Relaxed structures from a DFT study of an adlayer of CN on N/Ti-terminated TiN(100)

They can include metastable forms and reference structures, such as a clean host or a free molecule. Learned potentials proposed many of the starting structures, and made any amorphous part.

A slab (C9N57Ti48), relaxed in rev-vdW-DF2 with the first 48 atoms held:
114
Lattice="10.7848 0 0 -4.148 9.9552 0 0 0 22.5" pbc="T T F"
N 0.01 0 6
Ti 2.084 0.415 6
N 4.158 0.83 6
Ti 6.232 1.244 6
N 8.306 1.659 6
Ti -0.405 2.074 6
N 1.669 2.489 6
Ti 3.743 2.904 6
N 5.817 3.318 6
Ti 7.891 3.733 6
N -0.82 4.148 6
Ti 1.254 4.563 6
N 3.328 4.978 6
Ti 5.402 5.392 6
N 7.476 5.807 6
Ti -1.234 6.222 6
N 0.84 6.637 6
Ti 2.914 7.052 6
N 4.988 7.466 6
Ti 7.062 7.881 6
N -1.649 8.296 6
Ti 0.425 8.711 6
N 2.499 9.126 6
Ti 4.573 9.54 6
Ti 0.01 0 8.115
N 2.084 0.415 8.115
Ti 4.158 0.83 8.115
N 6.232 1.244 8.115
Ti 8.306 1.659 8.115
N -0.405 2.074 8.115
Ti 1.669 2.489 8.115
N 3.743 2.904 8.115
Ti 5.817 3.318 8.115
N 7.891 3.733 8.115
Ti -0.82 4.148 8.115
N 1.254 4.563 8.115
Ti 3.328 4.978 8.115
N 5.402 5.392 8.115
Ti 7.476 5.807 8.115
N -1.234 6.222 8.115
Ti 0.84 6.637 8.115
N 2.914 7.052 8.115
Ti 4.988 7.466 8.115
N 7.062 7.881 8.115
Ti -1.649 8.296 8.115
N 0.425 8.711 8.115
Ti 2.499 9.126 8.115
N 4.573 9.54 8.115
Ti 2.088 0.435 10.23
N 4.158 0.83 10.226
Ti 6.228 1.224 10.23
Ti -0.388 2.086 10.23
Ti 3.726 2.892 10.23
Ti 7.895 3.754 10.23
N -0.82 4.148 10.226
Ti 1.25 4.542 10.23
Ti 5.42 5.404 10.23
Ti -1.252 6.21 10.23
Ti 2.918 7.072 10.23
N 4.987 7.466 10.226
Ti 7.057 7.861 10.23
Ti 0.442 8.723 10.23
Ti 4.555 9.528 10.23
N 8.307 1.661 10.276
N 1.669 2.489 10.276
N 5.816 3.317 10.276
N 3.329 4.979 10.276
N 7.476 5.807 10.276
N 0.839 6.635 10.276
N -1.648 8.297 10.276
N 2.499 9.126 10.276
N -4.139 9.954 10.276
N 2.115 0.403 12.266
N 6.202 1.257 12.265
N -0.428 2.097 12.265
N 3.766 2.88 12.266
N 7.922 3.721 12.266
N 1.224 4.575 12.265
N 5.379 5.416 12.265
N -1.212 6.198 12.266
N 2.944 7.04 12.266
N 7.031 7.893 12.265
N 0.402 8.734 12.265
N 4.595 9.517 12.266
Ti 0.011 0.002 12.408
Ti 4.158 0.83 12.406
Ti 8.305 1.657 12.408
Ti 5.819 3.32 12.407
Ti -0.82 4.148 12.406
Ti 3.328 4.976 12.408
Ti 0.841 6.638 12.408
Ti 4.987 7.467 12.406
Ti -1.65 8.294 12.408
Ti 1.669 2.489 12.74
Ti 7.476 5.807 12.74
Ti 2.498 9.126 12.74
C 7.473 0.408 14.323
C 0.844 1.25 14.323
C 2.495 3.727 14.323
C 6.651 4.569 14.323
C -2.483 7.045 14.323
C 1.674 7.887 14.323
N 0.199 0.284 14.538
C 4.164 0.825 14.495
N 8.117 1.375 14.538
N 6.006 3.602 14.538
C -0.814 4.144 14.495
N 3.139 4.694 14.538
N 1.029 6.921 14.538
C 4.993 7.463 14.495
N -1.838 8.012 14.538
N 4.174 0.817 15.667
N -0.803 4.138 15.667
N 5.003 7.456 15.667

A slab (C9N57Ti48), relaxed in rev-vdW-DF2 with the first 48 atoms held:
114
Lattice="10.7848 0 0 -4.148 9.9552 0 0 0 22.5" pbc="T T F"
N 0.01 0 6
Ti 2.084 0.415 6
N 4.158 0.83 6
Ti 6.232 1.244 6
N 8.306 1.659 6
Ti -0.405 2.074 6
N 1.669 2.489 6
Ti 3.743 2.904 6
N 5.817 3.318 6
Ti 7.891 3.733 6
N -0.82 4.148 6
Ti 1.254 4.563 6
N 3.328 4.978 6
Ti 5.402 5.392 6
N 7.476 5.807 6
Ti -1.234 6.222 6
N 0.84 6.637 6
Ti 2.914 7.052 6
N 4.988 7.466 6
Ti 7.062 7.881 6
N -1.649 8.296 6
Ti 0.425 8.711 6
N 2.499 9.126 6
Ti 4.573 9.54 6
Ti 0.01 0 8.115
N 2.084 0.415 8.115
Ti 4.158 0.83 8.115
N 6.232 1.244 8.115
Ti 8.306 1.659 8.115
N -0.405 2.074 8.115
Ti 1.669 2.489 8.115
N 3.743 2.904 8.115
Ti 5.817 3.318 8.115
N 7.891 3.733 8.115
Ti -0.82 4.148 8.115
N 1.254 4.563 8.115
Ti 3.328 4.978 8.115
N 5.402 5.392 8.115
Ti 7.476 5.807 8.115
N -1.234 6.222 8.115
Ti 0.84 6.637 8.115
N 2.914 7.052 8.115
Ti 4.988 7.466 8.115
N 7.062 7.881 8.115
Ti -1.649 8.296 8.115
N 0.425 8.711 8.115
Ti 2.499 9.126 8.115
N 4.573 9.54 8.115
Ti 2.079 0.455 10.232
N 4.158 0.831 10.227
Ti 6.231 1.23 10.236
Ti -0.379 2.085 10.241
N 1.667 2.491 10.23
Ti 3.715 2.895 10.238
Ti 7.892 3.761 10.242
N -0.821 4.146 10.228
Ti 1.252 4.533 10.239
Ti 5.441 5.403 10.232
N 7.48 5.806 10.23
Ti -1.261 6.208 10.239
Ti 2.916 7.074 10.231
N 4.989 7.467 10.227
Ti 7.065 7.852 10.238
Ti 0.445 8.722 10.231
Ti 4.56 9.534 10.236
N 8.309 1.664 10.289
N 5.813 3.318 10.275
N 3.331 4.979 10.253
N 0.836 6.631 10.284
N -1.649 8.299 10.253
N 2.5 9.127 10.278
N -4.137 9.951 10.275
N 2.099 0.442 12.277
N 6.199 1.261 12.27
N -0.393 2.09 12.291
N 3.727 2.883 12.288
N 7.902 3.749 12.292
N 1.239 4.55 12.293
Ti 3.322 4.982 12.336
N 5.421 5.416 12.277
N -1.24 6.202 12.293
N 2.939 7.04 12.264
N 7.05 7.859 12.289
Ti -1.643 8.292 12.336
N 0.404 8.729 12.263
N 4.602 9.516 12.27
Ti 0.022 0.019 12.403
Ti 4.147 0.845 12.396
Ti 8.294 1.642 12.423
Ti 5.83 3.336 12.403
Ti -0.818 4.15 12.394
Ti 0.844 6.643 12.426
Ti 5.007 7.462 12.396
Ti 2.489 9.11 12.742
Ti 1.672 2.496 12.987
Ti 7.483 5.812 12.987
C 7.46 0.388 14.33
C 2.862 4.273 14.349
C -2.119 7.594 14.349
C 1.663 7.871 14.334
C 0.77 1.107 14.395
C 6.547 4.445 14.395
C 4.089 0.691 14.486
C -0.85 4.093 14.483
C 4.893 7.343 14.486
N 0.137 0.122 14.562
N 8.103 1.354 14.551
N 5.882 3.483 14.562
N 1.019 6.904 14.556
N 2.282 3.377 14.853
N -2.72 6.712 14.854
N 4.051 0.466 15.636
N 4.709 7.214 15.636
N -0.895 4.01 15.651

A slab (C9N57Ti48), relaxed in rev-vdW-DF2 with the first 48 atoms held:
114
Lattice="10.7848 0 0 -4.148 9.9552 0 0 0 22.5" pbc="T T F"
N 0.01 0 6
Ti 2.084 0.415 6
N 4.158 0.83 6
Ti 6.232 1.244 6
N 8.306 1.659 6
Ti -0.405 2.074 6
N 1.669 2.489 6
Ti 3.743 2.904 6
N 5.817 3.318 6
Ti 7.891 3.733 6
N -0.82 4.148 6
Ti 1.254 4.563 6
N 3.328 4.978 6
Ti 5.402 5.392 6
N 7.476 5.807 6
Ti -1.234 6.222 6
N 0.84 6.637 6
Ti 2.914 7.052 6
N 4.988 7.466 6
Ti 7.062 7.881 6
N -1.649 8.296 6
Ti 0.425 8.711 6
N 2.499 9.126 6
Ti 4.573 9.54 6
Ti 0.01 0 8.115
N 2.084 0.415 8.115
Ti 4.158 0.83 8.115
N 6.232 1.244 8.115
Ti 8.306 1.659 8.115
N -0.405 2.074 8.115
Ti 1.669 2.489 8.115
N 3.743 2.904 8.115
Ti 5.817 3.318 8.115
N 7.891 3.733 8.115
Ti -0.82 4.148 8.115
N 1.254 4.563 8.115
Ti 3.328 4.978 8.115
N 5.402 5.392 8.115
Ti 7.476 5.807 8.115
N -1.234 6.222 8.115
Ti 0.84 6.637 8.115
N 2.914 7.052 8.115
Ti 4.988 7.466 8.115
N 7.062 7.881 8.115
Ti -1.649 8.296 8.115
N 0.425 8.711 8.115
Ti 2.499 9.126 8.115
N 4.573 9.54 8.115
Ti 2.083 0.439 10.231
N 4.161 0.83 10.23
Ti 6.238 1.248 10.224
Ti -0.396 2.085 10.235
Ti 3.729 2.889 10.232
Ti 7.898 3.745 10.235
N -0.819 4.149 10.228
Ti 1.249 4.544 10.23
Ti 5.425 5.401 10.231
Ti -1.25 6.21 10.23
Ti 2.923 7.043 10.223
N 4.986 7.47 10.23
Ti 7.054 7.862 10.232
Ti 0.414 8.716 10.223
Ti 4.573 9.548 10.224
N 0.009 0 10.28
N 8.307 1.661 10.258
N 1.669 2.49 10.274
N 5.818 3.317 10.28
N 3.333 4.972 10.272
N 7.478 5.807 10.274
N 0.839 6.635 10.282
N -1.656 8.298 10.272
N 2.497 9.123 10.279
N 2.951 7.01 12.243
N 0.372 8.729 12.243
N 2.115 0.408 12.263
N 6.232 1.242 12.321
N -0.418 2.101 12.267
N 3.769 2.874 12.263
N 7.921 3.732 12.267
N 1.228 4.578 12.264
N 5.385 5.419 12.263
N -1.21 6.203 12.264
N 7.025 7.893 12.264
N 4.57 9.54 12.321
Ti -0.002 0.007 12.417
Ti 4.157 0.83 12.425
Ti 5.828 3.31 12.417
Ti -0.817 4.152 12.401
Ti 3.328 4.983 12.408
Ti 4.988 7.465 12.425
Ti -1.644 8.297 12.408
Ti 2.499 9.126 12.379
Ti 8.297 1.645 12.52
Ti 0.843 6.642 12.46
Ti 1.674 2.484 12.753
Ti 7.47 5.81 12.753
C 0.859 1.241 14.331
C 2.495 3.736 14.327
C 6.637 4.579 14.331
C -2.475 7.05 14.327
C 1.808 8.09 14.262
N 8.213 1.517 14.442
N 0.232 0.263 14.545
C 4.067 0.883 14.502
N 5.976 3.623 14.545
C -0.771 4.224 14.489
N 3.138 4.706 14.533
N 1.163 7.121 14.485
C 5.07 7.404 14.502
N -1.826 8.016 14.533
C 8.041 1.254 15.598
N 3.974 0.952 15.669
N -0.723 4.3 15.658
N 5.169 7.345 15.669

A slab (C9N57Ti48), relaxed in rev-vdW-DF2 with the first 48 atoms held:
114
Lattice="10.7848 0 0 -4.148 9.9552 0 0 0 22.5" pbc="T T F"
N 0.01 0 6
Ti 2.084 0.415 6
N 4.158 0.83 6
Ti 6.232 1.244 6
N 8.306 1.659 6
Ti -0.405 2.074 6
N 1.669 2.489 6
Ti 3.743 2.904 6
N 5.817 3.318 6
Ti 7.891 3.733 6
N -0.82 4.148 6
Ti 1.254 4.563 6
N 3.328 4.978 6
Ti 5.402 5.392 6
N 7.476 5.807 6
Ti -1.234 6.222 6
N 0.84 6.637 6
Ti 2.914 7.052 6
N 4.988 7.466 6
Ti 7.062 7.881 6
N -1.649 8.296 6
Ti 0.425 8.711 6
N 2.499 9.126 6
Ti 4.573 9.54 6
Ti 0.01 0 8.115
N 2.084 0.415 8.115
Ti 4.158 0.83 8.115
N 6.232 1.244 8.115
Ti 8.306 1.659 8.115
N -0.405 2.074 8.115
Ti 1.669 2.489 8.115
N 3.743 2.904 8.115
Ti 5.817 3.318 8.115
N 7.891 3.733 8.115
Ti -0.82 4.148 8.115
N 1.254 4.563 8.115
Ti 3.328 4.978 8.115
N 5.402 5.392 8.115
Ti 7.476 5.807 8.115
N -1.234 6.222 8.115
Ti 0.84 6.637 8.115
N 2.914 7.052 8.115
Ti 4.988 7.466 8.115
N 7.062 7.881 8.115
Ti -1.649 8.296 8.115
N 0.425 8.711 8.115
Ti 2.499 9.126 8.115
N 4.573 9.54 8.115
Ti 2.086 0.428 10.238
N 4.157 0.828 10.227
Ti 6.234 1.207 10.233
Ti -0.381 2.085 10.229
Ti 3.721 2.894 10.229
Ti 7.89 3.772 10.232
N -0.818 4.151 10.227
Ti 1.253 4.551 10.238
Ti 5.427 5.407 10.241
N 7.475 5.811 10.232
Ti -1.264 6.215 10.239
Ti 2.914 7.082 10.238
N 4.988 7.467 10.227
Ti 7.062 7.852 10.238
Ti 0.455 8.718 10.239
N 2.501 9.123 10.232
Ti 4.549 9.527 10.241
N 8.306 1.663 10.251
N 1.67 2.489 10.276
N 5.818 3.315 10.251
N 3.333 4.982 10.286
N 0.836 6.636 10.277
N -1.645 8.298 10.277
N -4.142 9.951 10.286
N 2.108 0.402 12.271
N 6.219 1.223 12.285
Ti 8.309 1.663 12.336
N -0.426 2.099 12.259
N 3.766 2.88 12.259
Ti 5.817 3.316 12.336
N 7.906 3.756 12.285
N 1.232 4.578 12.271
N 5.412 5.407 12.293
N -1.252 6.197 12.291
N 2.934 7.066 12.287
N 7.043 7.868 12.287
N 0.443 8.737 12.29
N 4.565 9.527 12.293
Ti 0.014 0.017 12.427
Ti 4.171 0.819 12.397
Ti -0.832 4.16 12.397
Ti 3.327 4.963 12.426
Ti 0.862 6.655 12.402
Ti 4.988 7.467 12.393
Ti -1.669 8.279 12.402
Ti 1.671 2.491 12.753
Ti 7.464 5.796 12.98
Ti 2.515 9.141 12.978
C 0.833 1.258 14.336
C 2.51 3.724 14.336
C 7.836 0.978 14.353
C 6.291 4 14.354
C -2.411 7.172 14.39
C 1.604 7.765 14.389
C 4.144 0.946 14.488
C -0.802 4.035 14.488
C 4.997 7.469 14.483
N 0.169 0.305 14.553
N 3.174 4.678 14.553
N 0.956 6.792 14.558
N -1.763 8.145 14.558
N 7.231 0.098 14.856
N 6.899 4.879 14.855
N 4.08 1.129 15.644
N -0.733 3.855 15.644
N 5.012 7.476 15.655

A slab (C11N59Ti48), relaxed in rev-vdW-DF2 with the first 48 atoms held:
118
Lattice="10.7848 0 0 -4.148 9.9552 0 0 0 22.5" pbc="T T F"
N 0.01 0 6
Ti 2.084 0.415 6
N 4.158 0.83 6
Ti 6.232 1.244 6
N 8.306 1.659 6
Ti -0.405 2.074 6
N 1.669 2.489 6
Ti 3.743 2.904 6
N 5.817 3.318 6
Ti 7.891 3.733 6
N -0.82 4.148 6
Ti 1.254 4.563 6
N 3.328 4.978 6
Ti 5.402 5.392 6
N 7.476 5.807 6
Ti -1.234 6.222 6
N 0.84 6.637 6
Ti 2.914 7.052 6
N 4.988 7.466 6
Ti 7.062 7.881 6
N -1.649 8.296 6
Ti 0.425 8.711 6
N 2.499 9.126 6
Ti 4.573 9.54 6
Ti 0.01 0 8.115
N 2.084 0.415 8.115
Ti 4.158 0.83 8.115
N 6.232 1.244 8.115
Ti 8.306 1.659 8.115
N -0.405 2.074 8.115
Ti 1.669 2.489 8.115
N 3.743 2.904 8.115
Ti 5.817 3.318 8.115
N 7.891 3.733 8.115
Ti -0.82 4.148 8.115
N 1.254 4.563 8.115
Ti 3.328 4.978 8.115
N 5.402 5.392 8.115
Ti 7.476 5.807 8.115
N -1.234 6.222 8.115
Ti 0.84 6.637 8.115
N 2.914 7.052 8.115
Ti 4.988 7.466 8.115
N 7.062 7.881 8.115
Ti -1.649 8.296 8.115
N 0.425 8.711 8.115
Ti 2.499 9.126 8.115
N 4.573 9.54 8.115
Ti 2.081 0.424 10.223
N 4.158 0.83 10.246
Ti 6.234 1.236 10.224
Ti -0.403 2.072 10.225
Ti 3.734 2.903 10.223
Ti 7.894 3.755 10.244
Ti 1.257 4.562 10.225
Ti 5.423 5.388 10.235
N 7.477 5.807 10.231
Ti -1.253 6.211 10.244
Ti 2.901 7.051 10.218
Ti 7.074 7.864 10.235
Ti 0.433 8.713 10.224
Ti 4.569 9.552 10.218
N 0.01 0.001 10.252
N 8.305 1.663 10.255
N 1.668 2.49 10.258
N 5.817 3.313 10.28
N -0.818 4.147 10.251
N 3.327 4.977 10.252
N 0.836 6.636 10.255
N 4.985 7.468 10.268
N -1.644 8.298 10.28
N 2.498 9.126 10.255
N 5.388 5.377 12.233
N 7.07 7.901 12.233
N 2.085 0.409 12.302
N 6.229 1.252 12.298
N -0.409 2.075 12.286
N 3.748 2.905 12.302
N 7.91 3.743 12.257
N 1.252 4.566 12.286
N -1.236 6.201 12.257
N 2.92 7.053 12.289
N 0.417 8.711 12.298
N 4.574 9.534 12.289
Ti 5.817 3.317 12.433
Ti 4.961 7.484 12.366
Ti -1.648 8.297 12.433
Ti 0.017 0.005 12.511
Ti 4.153 0.833 12.472
Ti 8.314 1.645 12.505
Ti 1.659 2.496 12.532
Ti -0.839 4.161 12.475
Ti 3.326 4.969 12.511
Ti 0.856 6.635 12.505
Ti 2.494 9.129 12.541
Ti 7.423 5.843 12.953
C 6.041 6.764 14.292
N 8.301 1.663 14.414
N 1.576 2.551 14.432
N -1.003 4.27 14.402
C 6.712 4.403 14.399
N 3.399 4.976 14.421
N 0.835 6.64 14.414
C -2.306 7.053 14.4
N 2.55 9.092 14.435
N -4.109 9.892 14.421
C 4.14 0.842 14.525
N 5.983 3.484 14.543
N -1.738 8.08 14.544
N 5.085 7.402 14.553
C -1.336 4.493 15.529
C 8.299 1.64 15.612
C 1.419 2.655 15.617
C 3.479 4.971 15.617
C 0.854 6.65 15.612
C 2.682 9.004 15.626
C -4.075 9.819 15.617
N 4.125 0.85 15.697

A slab (C11N59Ti48), relaxed in rev-vdW-DF2 with the first 48 atoms held:
118
Lattice="10.7848 0 0 -4.148 9.9552 0 0 0 22.5" pbc="T T F"
N 0.01 0 6
Ti 2.084 0.415 6
N 4.158 0.83 6
Ti 6.232 1.244 6
N 8.306 1.659 6
Ti -0.405 2.074 6
N 1.669 2.489 6
Ti 3.743 2.904 6
N 5.817 3.318 6
Ti 7.891 3.733 6
N -0.82 4.148 6
Ti 1.254 4.563 6
N 3.328 4.978 6
Ti 5.402 5.392 6
N 7.476 5.807 6
Ti -1.234 6.222 6
N 0.84 6.637 6
Ti 2.914 7.052 6
N 4.988 7.466 6
Ti 7.062 7.881 6
N -1.649 8.296 6
Ti 0.425 8.711 6
N 2.499 9.126 6
Ti 4.573 9.54 6
Ti 0.01 0 8.115
N 2.084 0.415 8.115
Ti 4.158 0.83 8.115
N 6.232 1.244 8.115
Ti 8.306 1.659 8.115
N -0.405 2.074 8.115
Ti 1.669 2.489 8.115
N 3.743 2.904 8.115
Ti 5.817 3.318 8.115
N 7.891 3.733 8.115
Ti -0.82 4.148 8.115
N 1.254 4.563 8.115
Ti 3.328 4.978 8.115
N 5.402 5.392 8.115
Ti 7.476 5.807 8.115
N -1.234 6.222 8.115
Ti 0.84 6.637 8.115
N 2.914 7.052 8.115
Ti 4.988 7.466 8.115
N 7.062 7.881 8.115
Ti -1.649 8.296 8.115
N 0.425 8.711 8.115
Ti 2.499 9.126 8.115
N 4.573 9.54 8.115
Ti 2.083 0.422 10.224
N 4.158 0.83 10.247
Ti 6.233 1.238 10.224
Ti -0.401 2.07 10.222
Ti 3.737 2.901 10.224
Ti 7.895 3.745 10.231
Ti 1.259 4.561 10.222
Ti 5.412 5.401 10.231
Ti -1.244 6.213 10.231
Ti 2.909 7.054 10.222
Ti 7.057 7.869 10.231
Ti 0.431 8.713 10.224
Ti 4.569 9.544 10.222
N 0.01 -0.001 10.253
N 8.306 1.66 10.253
N 1.67 2.488 10.259
N 5.816 3.316 10.286
N -0.816 4.145 10.25
N 3.329 4.978 10.253
N 7.476 5.807 10.262
N 0.839 6.637 10.253
N 4.984 7.469 10.25
N -1.648 8.298 10.286
N 2.498 9.126 10.259
N 7.916 3.736 12.239
N 5.395 5.416 12.239
N -1.227 6.198 12.239
N 7.037 7.879 12.239
N 2.087 0.404 12.303
N 6.229 1.255 12.303
N -0.406 2.074 12.285
N 3.754 2.905 12.303
N 1.254 4.564 12.285
N 2.914 7.05 12.285
N 0.414 8.71 12.303
N 4.574 9.541 12.285
Ti 5.814 3.313 12.444
Ti -1.646 8.301 12.444
Ti 0.007 0.003 12.507
Ti 4.158 0.83 12.474
Ti 8.309 1.656 12.507
Ti 1.665 2.491 12.528
Ti -0.824 4.151 12.465
Ti 3.324 4.979 12.507
Ti 0.844 6.635 12.507
Ti 4.992 7.464 12.465
Ti 2.502 9.123 12.528
Ti 7.476 5.807 12.758
C 6.649 4.566 14.329
C -2.481 7.048 14.329
N 8.268 1.692 14.415
N 1.573 2.553 14.428
N -1.057 4.306 14.386
N 3.373 4.955 14.415
N 0.795 6.659 14.415
N 5.224 7.308 14.386
N 2.594 9.062 14.428
N -4.1 9.922 14.415
C 4.157 0.831 14.527
N 6.003 3.598 14.536
N -1.835 8.017 14.536
C -1.418 4.547 15.5
C 5.586 7.067 15.5
C 8.244 1.67 15.613
C 1.395 2.671 15.609
C 3.363 4.924 15.613
C 0.806 6.69 15.613
C 2.771 8.944 15.609
C -4.075 9.944 15.613
N 4.156 0.832 15.7

A slab (C11N59Ti48), relaxed in rev-vdW-DF2 with the first 48 atoms held:
118
Lattice="10.7848 0 0 -4.148 9.9552 0 0 0 22.5" pbc="T T F"
N 0.01 0 6
Ti 2.084 0.415 6
N 4.158 0.83 6
Ti 6.232 1.244 6
N 8.306 1.659 6
Ti -0.405 2.074 6
N 1.669 2.489 6
Ti 3.743 2.904 6
N 5.817 3.318 6
Ti 7.891 3.733 6
N -0.82 4.148 6
Ti 1.254 4.563 6
N 3.328 4.978 6
Ti 5.402 5.392 6
N 7.476 5.807 6
Ti -1.234 6.222 6
N 0.84 6.637 6
Ti 2.914 7.052 6
N 4.988 7.466 6
Ti 7.062 7.881 6
N -1.649 8.296 6
Ti 0.425 8.711 6
N 2.499 9.126 6
Ti 4.573 9.54 6
Ti 0.01 0 8.115
N 2.084 0.415 8.115
Ti 4.158 0.83 8.115
N 6.232 1.244 8.115
Ti 8.306 1.659 8.115
N -0.405 2.074 8.115
Ti 1.669 2.489 8.115
N 3.743 2.904 8.115
Ti 5.817 3.318 8.115
N 7.891 3.733 8.115
Ti -0.82 4.148 8.115
N 1.254 4.563 8.115
Ti 3.328 4.978 8.115
N 5.402 5.392 8.115
Ti 7.476 5.807 8.115
N -1.234 6.222 8.115
Ti 0.84 6.637 8.115
N 2.914 7.052 8.115
Ti 4.988 7.466 8.115
N 7.062 7.881 8.115
Ti -1.649 8.296 8.115
N 0.425 8.711 8.115
Ti 2.499 9.126 8.115
N 4.573 9.54 8.115
Ti 2.075 0.423 10.22
Ti 6.243 1.264 10.234
Ti -0.407 2.076 10.221
Ti 3.757 2.921 10.235
Ti 7.873 3.743 10.245
Ti 1.254 4.562 10.218
Ti 5.419 5.38 10.245
Ti -1.242 6.205 10.232
Ti 2.916 7.05 10.221
Ti 7.049 7.868 10.232
Ti 0.436 8.705 10.22
Ti 4.572 9.54 10.218
N 0.009 0 10.252
N 4.158 0.83 10.281
N 8.308 1.662 10.25
N 1.671 2.489 10.254
N 5.819 3.321 10.266
N -0.823 4.144 10.253
N 3.33 4.981 10.251
N 7.475 5.806 10.272
N 0.84 6.636 10.252
N 4.986 7.462 10.253
N -1.649 8.297 10.284
N 2.499 9.128 10.254
N 6.265 1.251 12.246
N 3.737 2.937 12.246
N -1.214 6.19 12.239
N 7.025 7.888 12.239
N 2.099 0.405 12.308
N -0.406 2.076 12.284
N 7.889 3.723 12.272
N 1.252 4.562 12.288
N 5.393 5.386 12.272
N 2.916 7.052 12.284
N 0.41 8.721 12.308
N 4.573 9.537 12.288
Ti 4.151 0.819 12.412
Ti -1.641 8.309 12.421
Ti 0.004 0.003 12.497
Ti 8.299 1.661 12.48
Ti 1.66 2.492 12.498
Ti -0.817 4.151 12.483
Ti 3.333 4.971 12.481
Ti 0.844 6.632 12.497
Ti 4.989 7.471 12.483
Ti 2.505 9.119 12.498
Ti 7.476 5.806 12.71
Ti 5.816 3.317 12.801
C 4.953 2.022 14.28
C -2.476 7.056 14.287
N 8.171 1.741 14.397
N 1.675 2.487 14.409
N -0.972 4.252 14.404
C 6.773 4.752 14.391
N 3.457 4.884 14.398
N 0.823 6.645 14.408
N 5.142 7.366 14.404
N 2.494 9.131 14.409
N -4.123 9.943 14.408
N -1.835 8.017 14.536
N 4.314 1.065 14.553
N 6.272 3.999 15.149
C 0.03 0.029 15.605
C 8.184 1.674 15.593
C 1.61 2.5 15.605
C -1.072 4.373 15.59
C 3.39 4.87 15.593
C 0.859 6.665 15.605
C 5.292 7.32 15.59
C 2.53 9.077 15.605

A slab (C12N60Ti48), relaxed in rev-vdW-DF2 with the first 48 atoms held:
120
Lattice="10.7848 0 0 -4.148 9.9552 0 0 0 22.5" pbc="T T F"
N 0.01 0 6
Ti 2.084 0.415 6
N 4.158 0.83 6
Ti 6.232 1.244 6
N 8.306 1.659 6
Ti -0.405 2.074 6
N 1.669 2.489 6
Ti 3.743 2.904 6
N 5.817 3.318 6
Ti 7.891 3.733 6
N -0.82 4.148 6
Ti 1.254 4.563 6
N 3.328 4.978 6
Ti 5.402 5.392 6
N 7.476 5.807 6
Ti -1.234 6.222 6
N 0.84 6.637 6
Ti 2.914 7.052 6
N 4.988 7.466 6
Ti 7.062 7.881 6
N -1.649 8.296 6
Ti 0.425 8.711 6
N 2.499 9.126 6
Ti 4.573 9.54 6
Ti 0.01 0 8.115
N 2.084 0.415 8.115
Ti 4.158 0.83 8.115
N 6.232 1.244 8.115
Ti 8.306 1.659 8.115
N -0.405 2.074 8.115
Ti 1.669 2.489 8.115
N 3.743 2.904 8.115
Ti 5.817 3.318 8.115
N 7.891 3.733 8.115
Ti -0.82 4.148 8.115
N 1.254 4.563 8.115
Ti 3.328 4.978 8.115
N 5.402 5.392 8.115
Ti 7.476 5.807 8.115
N -1.234 6.222 8.115
Ti 0.84 6.637 8.115
N 2.914 7.052 8.115
Ti 4.988 7.466 8.115
N 7.062 7.881 8.115
Ti -1.649 8.296 8.115
N 0.425 8.711 8.115
Ti 2.499 9.126 8.115
N 4.573 9.54 8.115
Ti 2.084 0.415 10.226
Ti 6.232 1.244 10.226
Ti -0.405 2.074 10.226
Ti 3.743 2.904 10.226
Ti 7.891 3.733 10.226
Ti 1.255 4.563 10.226
Ti 5.403 5.392 10.226
Ti -1.234 6.222 10.226
Ti 2.914 7.052 10.226
Ti 7.062 7.881 10.226
Ti 0.425 8.711 10.226
Ti 4.573 9.54 10.226
N 0.01 0 10.254
N 4.158 0.83 10.254
N 8.306 1.659 10.254
N 1.669 2.489 10.254
N 5.817 3.318 10.254
N -0.819 4.148 10.254
N 3.329 4.978 10.254
N 7.477 5.807 10.254
N 0.84 6.637 10.254
N 4.988 7.466 10.254
N -1.649 8.296 10.254
N 2.499 9.126 10.254
N 2.084 0.415 12.283
N 6.232 1.245 12.283
N -0.404 2.074 12.283
N 3.743 2.904 12.283
N 7.891 3.733 12.283
N 1.255 4.563 12.283
N 5.403 5.393 12.283
N -1.234 6.222 12.283
N 2.914 7.052 12.283
N 7.062 7.881 12.283
N 0.425 8.711 12.283
N 4.573 9.541 12.283
Ti 0.01 0 12.511
Ti 4.158 0.83 12.511
Ti 8.306 1.659 12.511
Ti 1.669 2.489 12.511
Ti 5.817 3.319 12.511
Ti -0.819 4.148 12.511
Ti 3.329 4.978 12.511
Ti 7.477 5.807 12.511
Ti 0.84 6.637 12.511
Ti 4.988 7.467 12.511
Ti -1.649 8.296 12.511
Ti 2.499 9.126 12.511
N 0.011 0 14.421
N 4.158 0.83 14.421
N 8.307 1.659 14.421
N 1.67 2.489 14.421
N 5.818 3.318 14.421
N -0.819 4.148 14.421
N 3.329 4.978 14.421
N 7.477 5.807 14.421
N 0.84 6.637 14.421
N 4.988 7.466 14.421
N -1.648 8.296 14.421
N 2.499 9.126 14.421
C 0.008 0.001 15.617
C 4.156 0.83 15.617
C 8.305 1.66 15.617
C 1.667 2.489 15.617
C 5.816 3.319 15.617
C -0.821 4.148 15.617
C 3.327 4.978 15.617
C 7.475 5.807 15.617
C 0.838 6.637 15.617
C 4.986 7.467 15.617
C -1.651 8.296 15.617
C 2.497 9.126 15.617
